Relaxed structures: CdSe/CdS on CdS0.5Se0.5(110)

Each layer is strained to the substrate's lattice, and an alloy is one quasirandom cell.

A superlattice of the two layers (16 Cd, 8 S and 8 Se atoms), relaxed in r2SCAN:
32
Lattice="4.2349 0 0 0 5.989 0 0 0 33.8952" pbc="T T T"
Cd 0 0.067 1.093
Se 2.117 4.489 1.115
Se 0 1.495 3.316
Cd 2.117 3.057 3.328
Cd 0 0.058 5.528
Se 2.117 4.49 5.539
Se 0 1.492 7.741
Cd 2.117 3.049 7.746
Cd 0 0.055 9.951
Se 2.117 4.486 9.956
Se 0 1.496 12.158
Cd 2.117 3.053 12.169
Cd 0 0.062 14.368
Se 2.117 4.49 14.381
Se 0 1.495 16.581
Cd 2.117 3.062 16.603
S 2.117 4.495 18.7
Cd 0 5.924 18.718
S 0 1.497 20.732
Cd 2.117 2.935 20.719
S 2.117 4.491 22.747
Cd 0 5.933 22.757
S 0 1.5 24.783
Cd 2.117 2.942 24.778
S 2.117 4.494 26.806
Cd 0 5.936 26.811
S 0 1.496 28.842
Cd 2.117 2.938 28.832
S 2.117 4.491 30.858
Cd 0 5.929 30.87
S 0 1.5 32.89
Cd 2.117 2.929 32.872
